Relaxed structures from a DFT study of CH3NC(CH3)NCH2 adsorbed on Ni-terminated δ-Ni2Si(100) (axes b < a < c)

They can include metastable forms and reference structures, such as a clean host or a free molecule. Learned potentials proposed many of the starting structures, and made any amorphous part.

A slab (C4H8N2Ni48Si24), relaxed in rev-vdW-DF2 with the first 32 atoms held:
86
Lattice="10.2355 0 0 -0.551 10.2207 0 0 0 25" pbc="T T F"
Ni 0.311 1.679 6
Ni 7.85 4.234 6
Ni 5.154 6.789 6
Ni 2.457 9.344 6
Ni 4.737 0.949 6.646
Ni 2.041 3.504 6.646
Ni 9.58 6.059 6.646
Ni 6.883 8.614 6.646
Si 9.008 0.055 6.872
Si 6.311 2.61 6.872
Si 3.615 5.165 6.872
Si 0.918 7.72 6.872
Si 2.542 1.332 7.232
Si -0.155 3.887 7.232
Si 7.384 6.443 7.232
Si 4.687 8.998 7.232
Ni 8.507 2.226 7.459
Ni 5.81 4.782 7.459
Ni 3.114 7.337 7.459
Ni 0.417 9.892 7.459
Ni 6.777 0.401 8.104
Ni 4.081 2.956 8.104
Ni 1.384 5.511 8.104
Ni 8.923 8.067 8.104
Ni 0.762 2.154 8.508
Ni 8.3 4.709 8.508
Ni 5.604 7.264 8.508
Ni 2.907 9.819 8.508
Ni 9.268 0.329 9.154
Ni 6.571 2.884 9.154
Ni 3.874 5.439 9.154
Ni 1.178 7.994 9.154
Si 4.987 1.224 9.344
Si 2.301 3.768 9.34
Si 9.837 6.333 9.345
Si 7.142 8.887 9.345
Si 8.748 2.462 9.787
Si 6.04 5.024 9.78
Si 3.336 7.591 9.787
Si 0.646 10.134 9.771
Ni 0.082 4.135 9.922
Ni 7.621 6.694 9.925
Ni 4.921 9.248 9.923
Ni 2.772 1.576 9.962
Ni 7.178 0.849 10.525
Ni 1.809 5.937 10.524
Ni 9.367 8.534 10.547
Ni 4.493 3.39 10.568
Ni 7.9 4.265 11.028
Ni 5.18 6.84 11.029
Ni 0.379 1.682 11.057
Ni 2.455 9.414 11.059
Ni 4.693 0.94 11.58
Ni 2.033 3.462 11.574
Ni 9.549 6.015 11.574
Ni 6.84 8.581 11.574
Ni 8.491 2.189 12.2
Si 6.263 2.552 12.219
Ni 5.809 4.78 12.18
Si 3.561 5.119 12.206
Ni 3.075 7.322 12.201
Si 0.837 7.627 12.21
Si 8.367 10.191 12.205
Si -0.149 3.84 12.254
Si 7.365 6.424 12.259
Si 4.64 9.002 12.256
Si 2.539 1.33 12.385
Ni 0.339 9.812 12.351
Ni 6.738 0.369 12.873
Ni 1.355 5.47 12.871
Ni 8.854 7.996 12.901
Ni 4.127 3.015 12.951
N 2.256 1.067 14.134
C 1.263 0.015 14.261
H 0.339 0.365 14.749
N 3.74 2.68 14.788
H 1.109 9.341 14.766
C 2.856 1.763 15.127
H 5.121 4.138 15.358
C 4.394 3.467 15.828
H 3.669 4.086 16.386
H 4.932 2.828 16.549
H 1.746 0.689 16.624
C 2.497 1.483 16.555
H 2.099 2.39 17.034
H 3.388 1.178 17.125

A slab (C4H8N2Ni48Si24), relaxed in rev-vdW-DF2 with the first 32 atoms held:
86
Lattice="10.2355 0 0 -0.551 10.2207 0 0 0 25" pbc="T T F"
Ni 0.311 1.679 6
Ni 7.85 4.234 6
Ni 5.154 6.789 6
Ni 2.457 9.344 6
Ni 4.737 0.949 6.646
Ni 2.041 3.504 6.646
Ni 9.58 6.059 6.646
Ni 6.883 8.614 6.646
Si 9.008 0.055 6.872
Si 6.311 2.61 6.872
Si 3.615 5.165 6.872
Si 0.918 7.72 6.872
Si 2.542 1.332 7.232
Si -0.155 3.887 7.232
Si 7.384 6.443 7.232
Si 4.687 8.998 7.232
Ni 8.507 2.226 7.459
Ni 5.81 4.782 7.459
Ni 3.114 7.337 7.459
Ni 0.417 9.892 7.459
Ni 6.777 0.401 8.104
Ni 4.081 2.956 8.104
Ni 1.384 5.511 8.104
Ni 8.923 8.067 8.104
Ni 0.762 2.154 8.508
Ni 8.3 4.709 8.508
Ni 5.604 7.264 8.508
Ni 2.907 9.819 8.508
Ni 9.268 0.329 9.154
Ni 6.571 2.884 9.154
Ni 3.874 5.439 9.154
Ni 1.178 7.994 9.154
Si 2.294 3.773 9.276
Si 9.831 6.335 9.344
Si 7.141 8.888 9.347
Si 5.007 1.219 9.352
Si 8.73 2.466 9.79
Si 6.039 5.016 9.782
Si 3.339 7.579 9.781
Si 0.643 10.131 9.791
Ni 2.781 1.576 9.89
Ni 0.079 4.132 9.914
Ni 7.618 6.691 9.933
Ni 4.923 9.247 9.936
Ni 7.202 0.842 10.536
Ni 9.344 8.512 10.534
Ni 4.51 3.362 10.592
Ni 1.769 5.962 10.565
Ni 7.897 4.286 11.038
Ni 5.202 6.844 11.033
Ni 2.507 9.395 11.032
Ni 0.332 1.708 11.068
Ni 2.033 3.477 11.483
Ni 4.699 0.949 11.597
Ni 9.581 6.013 11.585
Ni 6.878 8.601 11.578
Si 3.577 5.139 12.009
Si 2.499 1.318 12.189
Ni 8.46 2.218 12.232
Si -0.142 3.861 12.239
Ni 5.808 4.771 12.206
Ni 3.1 7.341 12.212
Si 0.854 7.615 12.243
Ni 0.405 9.839 12.231
Si 8.961 0 12.285
Si 6.211 2.542 12.282
Si 7.388 6.434 12.266
Si 4.689 8.997 12.268
Ni 6.758 0.368 12.892
Ni 8.9 8.029 12.891
Ni 3.956 3.002 13.018
Ni 1.45 5.421 12.981
N 3.239 3.337 14.765
N 1.856 5.23 14.844
C 4.464 2.768 14.94
H 4.505 1.685 15.094
H 0.367 6.67 15.15
H 5.308 3.352 15.33
C 2.74 4.426 15.402
C 1.215 6.237 15.694
H 1.908 7.059 15.943
H 0.833 5.801 16.631
C 3.162 4.624 16.839
H 3.572 5.636 16.98
H 3.916 3.888 17.132
H 2.303 4.526 17.519

A slab (C4H8N2Ni48Si24), relaxed in rev-vdW-DF2 with the first 32 atoms held:
86
Lattice="10.2355 0 0 -0.551 10.2207 0 0 0 25" pbc="T T F"
Ni 0.311 1.679 6
Ni 7.85 4.234 6
Ni 5.154 6.789 6
Ni 2.457 9.344 6
Ni 4.737 0.949 6.646
Ni 2.041 3.504 6.646
Ni 9.58 6.059 6.646
Ni 6.883 8.614 6.646
Si 9.008 0.055 6.872
Si 6.311 2.61 6.872
Si 3.615 5.165 6.872
Si 0.918 7.72 6.872
Si 2.542 1.332 7.232
Si -0.155 3.887 7.232
Si 7.384 6.443 7.232
Si 4.687 8.998 7.232
Ni 8.507 2.226 7.459
Ni 5.81 4.782 7.459
Ni 3.114 7.337 7.459
Ni 0.417 9.892 7.459
Ni 6.777 0.401 8.104
Ni 4.081 2.956 8.104
Ni 1.384 5.511 8.104
Ni 8.923 8.067 8.104
Ni 0.762 2.154 8.508
Ni 8.3 4.709 8.508
Ni 5.604 7.264 8.508
Ni 2.907 9.819 8.508
Ni 9.268 0.329 9.154
Ni 6.571 2.884 9.154
Ni 3.874 5.439 9.154
Ni 1.178 7.994 9.154
Si 5.003 1.215 9.334
Si 2.304 3.786 9.335
Si 9.836 6.337 9.348
Si 7.138 8.886 9.357
Si 8.746 2.467 9.784
Si 6.024 5.017 9.796
Si 3.347 7.581 9.77
Si 0.634 10.145 9.781
Ni 2.776 1.584 9.905
Ni 0.094 4.151 9.92
Ni 7.609 6.68 9.946
Ni 4.919 9.237 9.939
Ni 7.206 0.836 10.529
Ni 9.322 8.519 10.53
Ni 4.5 3.345 10.564
Ni 1.855 5.997 10.603
Ni 7.899 4.257 11.03
Ni 2.471 9.363 11.014
Ni 0.376 1.764 11.054
Ni 5.118 6.805 11.075
Ni 4.691 0.915 11.554
Ni 2.049 3.53 11.556
Ni 9.55 6.013 11.577
Ni 6.833 8.56 11.589
Si 0.806 7.678 12.143
Si 2.523 1.32 12.217
Ni 8.49 2.18 12.216
Si 6.249 2.511 12.235
Ni 5.793 4.723 12.18
Ni 0.366 9.893 12.207
Si -0.166 3.867 12.252
Si 7.344 6.406 12.281
Si 4.654 8.997 12.269
Si 8.36 10.179 12.296
Si 3.561 5.09 12.378
Ni 3.046 7.393 12.407
Ni 6.725 0.359 12.893
Ni 8.875 8.009 12.893
Ni 4.064 2.863 12.987
Ni 1.259 5.505 12.986
N 2.974 5.414 14.134
C 3.275 6.849 14.305
H 4.311 6.997 14.654
N 3.584 3.294 14.794
H 2.554 7.375 14.947
C 3.128 4.469 15.137
H 4.231 1.396 15.383
C 3.651 2.23 15.794
H 2.641 1.859 16.039
C 2.75 4.837 16.539
H 2.311 5.84 16.57
H 4.136 2.572 16.722
H 2.021 4.119 16.943
H 3.63 4.82 17.203

A slab (C4H8N2Ni48Si24), relaxed in rev-vdW-DF2 with the first 32 atoms held:
86
Lattice="10.2355 0 0 -0.551 10.2207 0 0 0 25" pbc="T T F"
Ni 0.311 1.679 6
Ni 7.85 4.234 6
Ni 5.154 6.789 6
Ni 2.457 9.344 6
Ni 4.737 0.949 6.646
Ni 2.041 3.504 6.646
Ni 9.58 6.059 6.646
Ni 6.883 8.614 6.646
Si 9.008 0.055 6.872
Si 6.311 2.61 6.872
Si 3.615 5.165 6.872
Si 0.918 7.72 6.872
Si 2.542 1.332 7.232
Si -0.155 3.887 7.232
Si 7.384 6.443 7.232
Si 4.687 8.998 7.232
Ni 8.507 2.226 7.459
Ni 5.81 4.782 7.459
Ni 3.114 7.337 7.459
Ni 0.417 9.892 7.459
Ni 6.777 0.401 8.104
Ni 4.081 2.956 8.104
Ni 1.384 5.511 8.104
Ni 8.923 8.067 8.104
Ni 0.762 2.154 8.508
Ni 8.3 4.709 8.508
Ni 5.604 7.264 8.508
Ni 2.907 9.819 8.508
Ni 9.268 0.329 9.154
Ni 6.571 2.884 9.154
Ni 3.874 5.439 9.154
Ni 1.178 7.994 9.154
Si 7.136 8.87 9.288
Si 4.985 1.223 9.354
Si 2.298 3.779 9.352
Si 9.836 6.329 9.37
Si 8.726 2.486 9.784
Si 6.038 5.022 9.767
Si 3.345 7.57 9.798
Si 0.653 10.133 9.773
Ni 2.765 1.576 9.936
Ni 0.082 4.141 9.931
Ni 4.921 9.243 9.913
Ni 7.619 6.685 9.951
Ni 7.166 0.841 10.538
Ni 4.469 3.368 10.509
Ni 1.792 5.962 10.543
Ni 9.373 8.48 10.554
Ni 0.352 1.75 11.031
Ni 2.518 9.399 11.028
Ni 7.916 4.335 11.055
Ni 5.207 6.826 11.079
Ni 6.876 8.558 11.501
Ni 4.748 0.905 11.6
Ni 2.023 3.501 11.586
Ni 9.536 6.091 11.633
Si 8.997 0.074 11.923
Ni 5.765 4.69 12.101
Ni 8.478 2.251 12.204
Ni 3.074 7.332 12.222
Si 4.699 8.973 12.235
Ni 0.434 9.898 12.193
Si 2.548 1.338 12.269
Si 6.241 2.483 12.305
Si -0.164 3.916 12.268
Si 3.549 5.118 12.277
Si 0.83 7.671 12.318
Si 7.385 6.38 12.419
Ni 4.054 2.931 12.891
Ni 1.357 5.498 12.915
Ni 8.832 8.231 12.925
Ni 6.878 0.299 12.964
N 7.16 6.299 14.254
N 7.63 8.535 14.412
H 7.552 4.256 14.458
C 7.197 9.874 14.663
H 8.601 0.314 14.857
C 6.973 7.487 14.892
C 6.995 5.042 14.987
H 5.942 4.72 15.052
H 6.43 9.968 15.445
H 5.046 8.062 15.587
H 7.415 5.139 16
C 5.967 7.608 15.997
H 5.695 6.63 16.406
H 6.328 8.251 16.81

A slab (C4H8N2Ni48Si24), relaxed in rev-vdW-DF2 with the first 32 atoms held:
86
Lattice="10.2355 0 0 -0.551 10.2207 0 0 0 25" pbc="T T F"
Ni 0.311 1.679 6
Ni 7.85 4.234 6
Ni 5.154 6.789 6
Ni 2.457 9.344 6
Ni 4.737 0.949 6.646
Ni 2.041 3.504 6.646
Ni 9.58 6.059 6.646
Ni 6.883 8.614 6.646
Si 9.008 0.055 6.872
Si 6.311 2.61 6.872
Si 3.615 5.165 6.872
Si 0.918 7.72 6.872
Si 2.542 1.332 7.232
Si -0.155 3.887 7.232
Si 7.384 6.443 7.232
Si 4.687 8.998 7.232
Ni 8.507 2.226 7.459
Ni 5.81 4.782 7.459
Ni 3.114 7.337 7.459
Ni 0.417 9.892 7.459
Ni 6.777 0.401 8.104
Ni 4.081 2.956 8.104
Ni 1.384 5.511 8.104
Ni 8.923 8.067 8.104
Ni 0.762 2.154 8.508
Ni 8.3 4.709 8.508
Ni 5.604 7.264 8.508
Ni 2.907 9.819 8.508
Ni 9.268 0.329 9.154
Ni 6.571 2.884 9.154
Ni 3.874 5.439 9.154
Ni 1.178 7.994 9.154
Si 5.001 1.215 9.35
Si 2.287 3.775 9.296
Si 9.837 6.329 9.358
Si 7.145 8.887 9.354
Si 8.728 2.46 9.779
Si 6.046 5.013 9.785
Si 3.343 7.581 9.779
Si 0.637 10.133 9.798
Ni 2.778 1.583 9.896
Ni 0.076 4.135 9.942
Ni 7.621 6.692 9.922
Ni 4.918 9.235 9.928
Ni 7.161 0.81 10.514
Ni 9.351 8.494 10.54
Ni 4.491 3.377 10.58
Ni 1.791 5.979 10.559
Ni 7.933 4.298 11.025
Ni 5.22 6.83 11.035
Ni 2.506 9.406 11.028
Ni 0.336 1.729 11.071
Ni 1.992 3.511 11.504
Ni 4.687 0.952 11.591
Ni 9.628 6.009 11.607
Ni 6.882 8.588 11.586
Si 3.644 5.146 12.032
Ni 8.395 2.158 12.135
Si 2.5 1.356 12.203
Ni 5.851 4.754 12.212
Ni 3.118 7.353 12.197
Ni 0.414 9.85 12.225
Si 6.184 2.529 12.304
Si 9.979 3.82 12.335
Si 7.435 6.42 12.263
Si 0.873 7.622 12.304
Si 4.689 9.003 12.258
Si 8.411 10.201 12.298
Ni 6.742 0.359 12.896
Ni 1.575 5.428 12.945
Ni 8.919 8.028 12.907
Ni 3.973 3.028 12.992
C -0.109 3.863 14.304
N 1.296 4.242 14.382
H 9.436 4.64 14.672
H 9.895 2.891 14.768
N 3.367 3.216 14.808
C 2.135 3.531 15.175
H 5.263 2.528 15.365
C 4.264 2.631 15.806
H 3.928 1.626 16.118
C 1.619 3.11 16.532
H 1.586 2.012 16.622
H 4.35 3.265 16.704
H 0.619 3.513 16.719
H 2.291 3.479 17.32
